Relaxed structures: Fm-3m SrSe(100) on F-43m InSb(110)

3 cells of SrSe(100) on 2 of InSb(110), with [011] along [1-10]; the film is strained by +4.4% and −1.6% in the plane and −0.2% along its normal. The learned potential PET-MAD placed the film on the substrate, for up to three pairs of terminations. DFT then relaxed up to 6 Å on each side of the interface, with the rest of the substrate held and the rest of the film rigid, and the same atoms of each slab alone.

The interface (20 In, 20 Sb, 18 Se and 18 Sr atoms), relaxed in r2SCAN+rVV10:
76
Lattice="4.6157 0 0 0 13.055 0 0 0 53.76" pbc="T T F"
Sb 0 5.098 7.033
Sb 0 11.625 7.033
In 2.305 3.734 7.851
In 2.305 10.262 7.851
In 0.006 6.472 9.534
In 0.006 13 9.534
Sb 2.314 1.583 9.629
Sb 2.314 8.11 9.629
In 2.308 3.264 11.903
Sb 0 4.896 11.903
In 2.308 9.791 11.903
Sb 0 11.423 11.903
In 0 0 14.211
Sb 2.308 1.632 14.211
In 0 6.528 14.211
Sb 2.308 8.159 14.211
In 2.308 3.264 16.518
Sb 0 4.896 16.518
In 2.308 9.791 16.518
Sb 0 11.423 16.518
In 0 0 18.826
Sb 2.308 1.632 18.826
In 0 6.528 18.826
Sb 2.308 8.159 18.826
In 2.308 3.264 21.134
Sb 0 4.896 21.134
In 2.308 9.791 21.134
Sb 0 11.423 21.134
In 0 0 23.442
Sb 2.308 1.632 23.442
In 0 6.528 23.442
Sb 2.308 8.159 23.442
In 2.307 3.292 25.746
In 2.307 9.793 25.711
Sb 4.614 11.408 25.712
Sb 0 4.935 25.853
In 4.615 0.463 27.528
In 0.004 6.811 28.074
Sb 2.312 8.381 28.057
Sb 2.307 1.869 28.244
Se 0.007 6.341 30.87
Sr 2.315 4.114 31.111
Sr 2.318 8.761 31.237
Se 0.01 10.87 31.183
Se 0.007 2.067 31.323
Sr 2.316 13 31.265
Se 2.317 4.311 34.239
Sr 0.009 2.103 34.321
Sr 0.009 6.429 34.253
Se 2.317 8.595 34.275
Sr 0.01 10.829 34.287
Se 2.317 12.975 34.328
Se 0.01 2.1 37.391
Sr 2.318 4.276 37.391
Se 0.01 6.452 37.391
Sr 2.318 8.628 37.391
Se 0.01 10.803 37.391
Sr 2.318 12.979 37.391
Sr 0.01 2.1 40.509
Se 2.318 4.276 40.509
Sr 0.01 6.452 40.509
Se 2.318 8.628 40.509
Sr 0.01 10.803 40.509
Se 2.318 12.979 40.509
Se 0.009 2.103 43.607
Sr 2.324 4.281 43.632
Se 0.009 6.455 43.607
Sr 2.324 8.633 43.632
Se 0.009 10.806 43.607
Sr 2.324 12.984 43.632
Sr 0.011 2.104 46.654
Se 2.317 4.28 46.736
Sr 0.011 6.456 46.654
Se 2.317 8.632 46.736
Sr 0.011 10.808 46.654
Se 2.317 12.984 46.736

The strained slab of Fm-3m SrSe(100) alone (18 Se and 18 Sr atoms), relaxed in r2SCAN+rVV10:
36
Lattice="4.6157 0 0 0 13.055 0 0 0 28.8" pbc="T T F"
Se 0.014 2.114 6.616
Se 0.014 6.465 6.616
Se 0.014 10.817 6.616
Sr 2.324 4.289 6.696
Sr 2.324 8.64 6.696
Sr 2.324 12.992 6.696
Sr 0.015 2.111 9.718
Se 2.321 4.288 9.744
Sr 0.015 6.463 9.718
Se 2.321 8.639 9.744
Sr 0.015 10.814 9.718
Se 2.321 12.991 9.744
Se 0.014 2.11 12.84
Sr 2.322 4.285 12.84
Se 0.014 6.461 12.84
Sr 2.322 8.637 12.84
Se 0.014 10.813 12.84
Sr 2.322 12.989 12.84
Sr 0.014 2.11 15.958
Se 2.322 4.285 15.958
Sr 0.014 6.461 15.958
Se 2.322 8.637 15.958
Sr 0.014 10.813 15.958
Se 2.322 12.989 15.958
Se 0.013 2.112 19.056
Sr 2.328 4.29 19.081
Se 0.013 6.464 19.056
Sr 2.328 8.642 19.081
Se 0.013 10.816 19.056
Sr 2.328 12.994 19.081
Sr 0.015 2.114 22.103
Sr 0.015 6.465 22.103
Sr 0.015 10.817 22.103
Se 2.322 4.29 22.184
Se 2.322 8.641 22.184
Se 2.322 12.993 22.184
